Relaxed crystal structures

CaCu4In (F-43m), relaxed in r2SCAN:
{"group": "F-43m", "cell": {"a": 7.185}, "sites": [["Ca", "4a", 0, 0, 0], ["Cu", "16e", 0.6242, 0.6242, 0.6242], ["In", "4c", 0.25, 0.25, 0.25]]}

Mg4CdIn (P4/mmm), relaxed in r2SCAN:
{"group": "P4/mmm", "cell": {"a": 3.167, "c": 13.288}, "sites": [["In", "1a", 0, 0, 0], ["Mg", "2h", 0.5, 0.5, 0.1687], ["Mg", "2g", 0, 0, 0.342], ["Cd", "1d", 0.5, 0.5, 0.5]]}

Mg4HgIn (P4/mmm), relaxed in r2SCAN:
{"group": "P4/mmm", "cell": {"a": 3.274, "c": 12.371}, "sites": [["In", "1a", 0, 0, 0], ["Mg", "2h", 0.5, 0.5, 0.1699], ["Mg", "2g", 0, 0, 0.3486], ["Hg", "1d", 0.5, 0.5, 0.5]]}

Mg4HgIn (Pmmm), relaxed in r2SCAN:
{"group": "Pmmm", "cell": {"a": 3.337, "b": 9.087, "c": 4.298}, "sites": [["In", "1a", 0, 0, 0], ["Hg", "1h", 0.5, 0.5, 0.5], ["Mg", "2m", 0, 0.3393, 0], ["Mg", "2p", 0.5, 0.169, 0.5]]}

Mg4HgIn (Amm2), relaxed in r2SCAN:
{"group": "Amm2", "cell": {"a": 4.31, "b": 4.455, "c": 13.493}, "sites": [["Hg", "2a", 0, 0, 0.34], ["In", "2a", 0, 0, 0.6601], ["Mg", "2a", 0, 0, -0.0041], ["Mg", "2b", 0.5, 0, 0.1681], ["Mg", "2b", 0.5, 0, 0.8279], ["Mg", "2b", 0.5, 0, 0.4949]]}

Mg4CdIn (Amm2), relaxed in r2SCAN:
{"group": "Amm2", "cell": {"a": 4.433, "b": 4.455, "c": 13.323}, "sites": [["Cd", "2a", 0, 0, 0.34], ["In", "2a", 0, 0, 0.6688], ["Mg", "2a", 0, 0, 0.0025], ["Mg", "2b", 0.5, 0, 0.172], ["Mg", "2b", 0.5, 0, 0.8351], ["Mg", "2b", 0.5, 0, 0.5018]]}

LiMg4In (Amm2), relaxed in r2SCAN:
{"group": "Amm2", "cell": {"a": 4.414, "b": 4.438, "c": 13.269}, "sites": [["Li", "2a", 0, 0, 0.33], ["In", "2a", 0, 0, 0.6706], ["Mg", "2a", 0, 0, 0.0058], ["Mg", "2b", 0.5, 0, 0.1715], ["Mg", "2b", 0.5, 0, 0.8362], ["Mg", "2b", 0.5, 0, 0.5017]]}

LiMg4In (Cmmm), relaxed in r2SCAN:
{"group": "Cmmm", "cell": {"a": 4.597, "b": 12.212, "c": 4.605}, "sites": [["In", "2a", 0, 0, 0], ["Li", "2c", 0.5, 0, 0.5], ["Mg", "4i", 0, 0.3405, 0], ["Mg", "4j", 0, 0.1629, 0.5]]}
